Relaxed structures from a DFT study of these cases:
- Ga in place of one Al atom in the top plane of the Al-terminated γ-TiAl(110) surface; indices of the four-atom cell
- Ga in place of one Al atom 2.7 Å below the Al-terminated γ-TiAl(110) surface; indices of the four-atom cell
- Ga in place of one Al atom 5.5 Å below the Al-terminated γ-TiAl(110) surface; indices of the four-atom cell

They can include metastable forms, forms that only their symmetry keeps from distorting, and reference structures, such as a clean host or a free molecule. Many lattices were held, and may come from another functional. Learned potentials proposed many of the starting structures, and made any amorphous part.

A slab (29 Al, 1 Ga and 24 Ti atoms), relaxed in rev-vdW-DF2 with the first 18 atoms held:
54
Lattice="8.5959 0 0 -2.7507 7.9604 0 0 0 24.7" pbc="T T F"
Al 4.298 0 5.5
Al -0.459 1.327 5.5
Al 3.381 2.654 5.5
Al -1.375 3.98 5.5
Al 2.464 5.307 5.5
Al -2.292 6.634 5.5
Ti 1.92 0.663 6.904
Ti 5.759 1.99 6.904
Ti 1.003 3.317 6.904
Ti 4.842 4.644 6.904
Ti 0.086 5.97 6.904
Ti 3.925 7.297 6.904
Al 4.298 0 8.307
Al -0.459 1.327 8.307
Al 3.381 2.654 8.307
Al -1.375 3.98 8.307
Al 2.464 5.307 8.307
Al -2.292 6.634 8.307
Ti 1.919 0.664 9.728
Ti 5.759 1.991 9.728
Ti 1.001 3.317 9.728
Ti 4.843 4.644 9.727
Ti 0.085 5.971 9.727
Ti 3.926 7.298 9.728
Al 4.297 0.002 11.115
Al 8.136 1.328 11.115
Al 3.379 2.655 11.115
Al -1.377 3.982 11.114
Al 2.463 5.309 11.111
Al 6.302 6.635 11.114
Ti 1.916 0.665 12.505
Ti 5.76 1.993 12.505
Ti 0.998 3.317 12.506
Ti 4.844 4.646 12.504
Ti 0.082 5.972 12.505
Ti 3.928 7.301 12.506
Al 4.297 0.003 13.918
Al -0.46 1.33 13.927
Al 3.379 2.656 13.918
Al 7.217 3.983 13.926
Al 2.463 5.31 13.892
Al -2.292 6.637 13.926
Ti 1.928 0.672 15.35
Ti 5.748 1.99 15.35
Ti 1.003 3.328 15.355
Ti 4.831 4.651 15.351
Ti 0.094 5.971 15.352
Ti 3.922 7.294 15.355
Ga 2.463 5.311 16.588
Al 4.298 0 16.66
Al -0.46 1.332 16.661
Al 3.377 2.663 16.66
Al 7.207 3.983 16.657
Al -2.282 6.641 16.656

A slab (29 Al, 1 Ga and 24 Ti atoms), relaxed in rev-vdW-DF2 with the first 18 atoms held:
54
Lattice="8.5959 0 0 -2.7507 7.9604 0 0 0 24.7" pbc="T T F"
Al 4.298 0 5.5
Al -0.459 1.327 5.5
Al 3.381 2.654 5.5
Al -1.375 3.98 5.5
Al 2.464 5.307 5.5
Al -2.292 6.634 5.5
Ti 1.92 0.663 6.904
Ti 5.759 1.99 6.904
Ti 1.003 3.317 6.904
Ti 4.842 4.644 6.904
Ti 0.086 5.97 6.904
Ti 3.925 7.297 6.904
Al 4.298 0 8.307
Al -0.459 1.327 8.307
Al 3.381 2.654 8.307
Al -1.375 3.98 8.307
Al 2.464 5.307 8.307
Al -2.292 6.634 8.307
Ti 1.919 0.664 9.73
Ti 5.758 1.991 9.729
Ti 1.004 3.317 9.729
Ti 4.843 4.644 9.73
Ti 0.084 5.97 9.726
Ti 3.926 7.298 9.726
Al 4.297 0 11.11
Al 8.135 1.33 11.118
Al 3.38 2.655 11.102
Al -1.376 3.981 11.118
Al 2.463 5.31 11.111
Al 6.302 6.636 11.118
Ti 1.925 0.671 12.504
Ti 5.749 1.992 12.504
Ti 1.01 3.319 12.504
Ti 4.834 4.641 12.504
Ti 0.089 5.974 12.502
Ti 3.919 7.298 12.502
Al 8.134 1.331 13.915
Ga 3.38 2.656 13.909
Al -1.375 3.982 13.916
Al 2.461 5.317 13.917
Al -2.294 6.637 13.915
Al 1.548 7.956 13.916
Ti 1.923 0.675 15.337
Ti 5.748 1.996 15.338
Ti 1.011 3.32 15.338
Ti 4.836 4.641 15.338
Ti 0.086 5.975 15.338
Ti 3.921 7.301 15.338
Al -0.461 1.334 16.647
Al -1.376 3.984 16.647
Al -2.294 6.639 16.646
Al 4.296 0.002 16.653
Al 3.379 2.659 16.654
Al 2.461 5.316 16.653

A slab (29 Al, 1 Ga and 24 Ti atoms), relaxed in rev-vdW-DF2 with the first 18 atoms held:
54
Lattice="8.5959 0 0 -2.7507 7.9604 0 0 0 24.7" pbc="T T F"
Al 4.298 0 5.5
Al -0.459 1.327 5.5
Al 3.381 2.654 5.5
Al -1.375 3.98 5.5
Al 2.464 5.307 5.5
Al -2.292 6.634 5.5
Ti 1.92 0.663 6.904
Ti 5.759 1.99 6.904
Ti 1.003 3.317 6.904
Ti 4.842 4.644 6.904
Ti 0.086 5.97 6.904
Ti 3.925 7.297 6.904
Al 4.298 0 8.307
Al -0.459 1.327 8.307
Al 3.381 2.654 8.307
Al -1.375 3.98 8.307
Al 2.464 5.307 8.307
Al -2.292 6.634 8.307
Ti 1.924 0.669 9.729
Ti 5.753 1.991 9.728
Ti 1.009 3.316 9.728
Ti 4.837 4.638 9.728
Ti 0.089 5.971 9.726
Ti 3.922 7.296 9.726
Al 8.135 1.329 11.11
Ga 3.38 2.654 11.114
Al -1.375 3.981 11.11
Al 2.461 5.315 11.11
Al -2.293 6.635 11.11
Al 1.549 7.955 11.11
Ti 1.925 0.671 12.496
Ti 5.75 1.992 12.496
Ti 1.01 3.318 12.496
Ti 4.836 4.639 12.496
Ti 0.089 5.973 12.498
Ti 3.921 7.297 12.498
Al 4.297 0.001 13.915
Al 8.135 1.329 13.91
Al 3.38 2.656 13.925
Al -1.375 3.981 13.91
Al 2.463 5.31 13.916
Al -2.293 6.636 13.91
Ti 1.92 0.667 15.334
Ti 5.755 1.992 15.336
Ti 1.005 3.321 15.336
Ti 4.841 4.646 15.334
Ti 0.085 5.973 15.339
Ti 3.925 7.301 15.339
Al -0.459 1.331 16.647
Al -1.376 3.983 16.647
Al -2.293 6.637 16.647
Al 4.297 0.004 16.652
Al 3.38 2.657 16.656
Al 2.464 5.31 16.651
